Relaxed structures: I4/mmm TiGa3(112) on I4/mmm NbGa3(112)

1 cell of TiGa3(112) on 1 of NbGa3(112), with [11-1] along [11-1]; the film is strained by +0.8% and +0.1% in the plane and +0.1% along its normal. The learned potential PET-MAD placed the film on the substrate, for up to three pairs of terminations. DFT then relaxed up to 6 Å on each side of the interface, with the rest of the substrate held and the rest of the film rigid, and the same atoms of each slab alone.

The interface (36 Ga, 6 Nb and 6 Ti atoms), relaxed in r2SCAN+rVV10:
48
Lattice="5.1008 0 0 0 5.3442 0 0 0 40.32" pbc="T T F"
Ga 3.213 5.339 7.46
Ga 0.658 1.387 7.814
Ga 0.656 3.962 7.82
Nb 3.236 2.669 7.983
Ga 2.072 1.311 10.095
Ga 4.693 2.669 10.132
Ga 2.073 4.025 10.098
Nb 4.6 5.342 10.119
Ga 0.901 0 12.408
Ga 3.452 1.336 12.408
Nb 0.901 2.672 12.408
Ga 3.452 4.008 12.408
Ga 4.854 1.338 14.677
Ga 2.311 2.671 14.683
Ga 4.854 4.005 14.677
Nb 2.298 5.343 14.679
Nb 3.708 2.673 16.95
Ga 3.672 0.001 16.968
Ga 1.149 1.337 16.956
Ga 1.149 4.007 16.956
Nb 5.099 0.001 19.204
Ga 2.535 1.347 19.241
Ga 2.535 3.999 19.242
Ga 5.073 2.673 19.272
Ga 1.372 0.001 21.519
Ga 3.94 1.343 21.499
Ti 1.406 2.673 21.481
Ga 3.94 4.004 21.499
Ti 2.803 0.001 23.727
Ga 0.245 1.341 23.741
Ga 0.245 4.006 23.741
Ga 2.766 2.674 23.757
Ga 4.195 0.002 25.995
Ga 1.648 1.334 25.99
Ti 4.19 2.674 25.989
Ga 1.648 4.014 25.991
Ti 0.482 0.002 28.249
Ga 3.033 1.338 28.249
Ga 0.482 2.674 28.249
Ga 3.033 4.01 28.249
Ga 4.427 1.337 30.502
Ga 4.43 4.008 30.505
Ga 1.836 5.343 30.45
Ti 1.913 2.672 30.591
Ti 3.222 5.34 32.61
Ga 0.759 1.264 32.77
Ga 0.76 4.082 32.774
Ga 3.556 2.668 32.896

The strained slab of I4/mmm TiGa3(112) alone (18 Ga and 6 Ti atoms), relaxed in r2SCAN+rVV10:
24
Lattice="5.1008 0 0 0 5.3442 0 0 0 25.6" pbc="T T F"
Ga 1.233 0.004 6.934
Ga 3.992 1.407 7.102
Ga 3.992 3.944 7.102
Ti 1.473 2.676 7.287
Ti 2.83 0.004 9.289
Ga 0.314 1.338 9.401
Ga 2.928 2.676 9.438
Ga 0.314 4.014 9.401
Ga 4.224 0.004 11.643
Ga 1.692 1.346 11.662
Ti 4.248 2.677 11.691
Ga 1.692 4.008 11.662
Ti 0.536 0.005 13.927
Ga 3.086 1.341 13.927
Ga 0.536 2.677 13.927
Ga 3.086 4.013 13.927
Ga 1.889 0.002 16.128
Ga 4.481 1.34 16.18
Ga 4.484 4.011 16.183
Ti 1.967 2.675 16.269
Ti 3.275 5.343 18.288
Ga 0.813 1.268 18.448
Ga 0.813 4.085 18.452
Ga 3.61 2.671 18.574
